Relaxed point defects in NiSi (Pnma)

Each is one defect in a periodic cell, named by the atoms that it adds and removes. Nearby atoms may have rearranged, and its site needn't be the most stable one. Unless it was free, the lattice is the bulk crystal's, which may come from another functional.

One Ni vacancy (Ni31Si32), relaxed in PBEsol:
63
Lattice="5.0986 -6.7178 5.5122 -5.0986 -6.7178 5.5122 -5.0986 -6.7178 -5.5122" pbc="T T T"
Si -4.208 -5.878 -2.39
Si -4.175 -9.259 -2.254
Ni -2.572 -10.969 -1.705
Ni -7.706 -10.921 -1.714
Ni -2.603 -7.554 -1.731
Ni -2.603 -4.202 -1.731
Ni -5.154 -10.932 -1.019
Ni -5.139 -7.548 -1.046
Si -6.753 -12.596 -0.461
Si -6.741 -9.231 -0.488
Si -1.648 -9.25 -0.484
Si -1.639 -5.878 -0.48
Si -1.648 -2.506 -0.484
Si -1.47 -12.596 -0.348
Si -3.453 -10.924 0.477
Si -3.462 -7.553 0.473
Ni -5.05 -12.596 1.048
Ni 0.041 -9.29 1.048
Ni -5.047 -9.242 1.017
Ni 0.046 -5.878 1.035
Ni 0.041 -2.467 1.048
Ni -7.565 -12.596 1.723
Ni -2.526 -12.596 1.727
Ni -2.484 -9.235 1.722
Ni -2.506 -5.878 1.732
Si -0.896 -14.167 2.223
Si -0.896 -11.025 2.223
Si -6.005 -14.292 2.28
Si -6.005 -10.9 2.28
Si -0.911 -7.568 2.28
Si -0.911 -4.189 2.28
Si -4.173 -15.935 3.214
Si -4.173 -9.256 3.214
Si 0.912 -5.878 3.235
Si -4.201 -12.596 3.261
Si 0.923 -9.215 3.258
Si -4.198 -5.878 3.262
Ni -2.582 -14.264 3.777
Ni -2.582 -10.928 3.777
Ni -2.607 -7.553 3.798
Ni 2.527 -7.505 3.808
Ni -5.135 -17.597 4.468
Ni -5.154 -14.291 4.493
Ni -5.154 -10.901 4.493
Ni -0.041 -10.926 4.466
Ni -5.135 -7.594 4.468
Ni -0.056 -7.543 4.493
Si -1.634 -12.596 5.046
Si -1.642 -9.243 5.024
Si -3.496 -17.669 6.033
Si -3.469 -14.28 5.993
Si -3.469 -10.912 5.993
Si 1.637 -10.921 5.985
Si 1.646 -7.55 5.989
Si -3.496 -7.523 6.033
Ni 0.052 -9.233 6.529
Ni 0.053 -12.596 6.553
Ni -2.508 -15.941 7.238
Ni -2.495 -12.596 7.238
Ni -2.508 -9.251 7.238
Ni 2.615 -9.239 7.234
Si -0.904 -14.284 7.787
Si -0.904 -10.908 7.787

One Si vacancy (Ni32Si31), relaxed in PBEsol:
63
Lattice="5.0986 -6.7178 5.5122 -5.0986 -6.7178 5.5122 -5.0986 -6.7178 -5.5122" pbc="T T T"
Si -4.203 -9.194 -2.268
Ni -7.703 -10.916 -1.715
Ni -2.602 -10.898 -1.742
Ni -2.617 -7.584 -1.717
Ni -2.617 -4.172 -1.717
Ni -5.15 -10.913 -1.038
Ni -5.19 -7.561 -1.015
Si -1.633 -12.596 -0.524
Si -6.729 -9.24 -0.478
Si -1.636 -9.219 -0.491
Si -1.686 -5.878 -0.541
Si -1.636 -2.537 -0.491
Si -6.752 -12.596 -0.447
Si -3.447 -10.919 0.466
Si -3.478 -7.563 0.452
Ni -5.029 -12.596 1.016
Ni 0.011 -12.596 0.969
Ni -5.051 -9.28 1.047
Ni 0.039 -9.217 1.025
Ni 0.02 -5.878 1.017
Ni 0.039 -2.54 1.025
Ni -7.644 -12.596 1.724
Ni -2.471 -12.596 1.706
Ni -2.484 -9.254 1.717
Ni -2.514 -5.878 1.716
Si -6.039 -14.232 2.293
Si -0.826 -14.22 2.303
Si -6.039 -10.96 2.293
Si -0.826 -10.972 2.303
Si -0.924 -7.551 2.278
Si -0.924 -4.205 2.278
Si -4.179 -15.924 3.227
Si -4.162 -12.596 3.217
Si -4.179 -9.268 3.227
Si 0.896 -9.28 3.244
Si -4.193 -5.878 3.237
Si 0.907 -5.878 3.225
Ni -2.575 -14.272 3.781
Ni -2.575 -10.92 3.781
Ni -2.605 -7.558 3.797
Ni 2.497 -7.576 3.77
Ni -5.147 -17.605 4.451
Ni -5.137 -14.253 4.48
Ni -5.137 -10.939 4.48
Ni -0.092 -10.913 4.497
Ni -5.147 -7.586 4.451
Ni -0.052 -7.561 4.475
Si -1.619 -12.596 5.024
Si -1.63 -9.234 5.034
Si -3.505 -17.66 6.02
Si -3.457 -14.27 5.987
Si -3.457 -10.921 5.987
Si 1.621 -10.911 5.964
Si 1.651 -7.555 5.978
Si -3.505 -7.532 6.02
Ni 0.053 -12.596 6.542
Ni 0.048 -9.194 6.559
Ni -2.517 -15.972 7.226
Ni -2.498 -12.596 7.234
Ni -2.517 -9.22 7.226
Ni 2.614 -9.22 7.23
Si -0.912 -14.297 7.766
Si -0.912 -10.895 7.766
